Computed properties of Y3Ge2F (P-4m2)

Y3Ge2F was derived from La3Si2F (P-4m2; itself a randomly generated crystal) by replacing La by Y, then replacing Si by Ge.

We optimised the atoms and lattice with plane-wave PBEsol in VASP, keeping the symmetry. For comparison we relaxed it with the machine-learned potential PET-MAD-S 1.6.

Computing times, on virtual CPUs of a shared server
Method | k-points | One run
PBEsol (VASP) | 9×9×4 | 3 min on 1 CPU
PET-MAD-S 1.6 | n/a | under 1 s on 1 CPU
One run is the wall time to compute the 6-atom cell from scratch, at fixed geometry with those k-points, plus any analysis of its bands, orbitals and charges, which differs between methods.

A machine-learned potential finds that this structure, once disturbed, distorts and gains at least 89 meV per atom. The density of states is a broadened average over interpolated bands, and can be 20% or more from the value at the Fermi level itself. The k-mesh alone can make changes of about 3% in the density of states, so its trend here is hardly resolved.

Property | PBEsol | PET-MAD-S 1.6
Formation energy (eV/atom) | −1.288 | −1.401
Volume per atom (Å³) | 23.04 | 23.84
Bulk modulus (GPa) | n/a | 68
Density of states within 0.4 eV of E_F (states/eV per atom) | 0.67 | n/a

It has no band gap in PBEsol, and the states at the Fermi level are mainly Y d.

At 0 K, PET-MAD-S 1.6 finds no imaginary vibration in a supercell of 24 atoms.

data_Y3Ge2F
_symmetry_space_group_name_H-M 'P-4m2'
_symmetry_Int_Tables_number 115
_cell_length_a 3.944
_cell_length_b 3.944
_cell_length_c 8.886
_cell_angle_alpha 90
_cell_angle_beta 90
_cell_angle_gamma 90
loop_
_atom_site_label
_atom_site_fract_x
_atom_site_fract_y
_atom_site_fract_z
F1 0 0 0
Ge1 0 0.5 0.2654
Y1 0.5 0 0.1397
Y2 0 0 0.5